Relaxed surfaces of ZrGa2Te4 (R3m)

Miller indices refer to the conventional cell with roughly a = 4.0 Å, c = 43.9 Å. A slab's termination, or an adsorbate's site, needn't be the most stable one. Unless it was free, the lattice is the bulk crystal's, which may come from another functional.

A (0001) slab (2 Ga, 4 Te and 1 Zr atoms), relaxed in r2SCAN+rVV10:
7
Lattice="4.051 0 0 -2.0255 3.5083 0 0 0 26.2311" pbc="T T F"
Te 0 0 7.5
Ga 2.025 1.169 8.755
Te 2.025 1.169 11.377
Zr 0 0 13.116
Te 2.025 1.169 14.854
Ga 2.025 1.169 17.477
Te 0 0 18.731
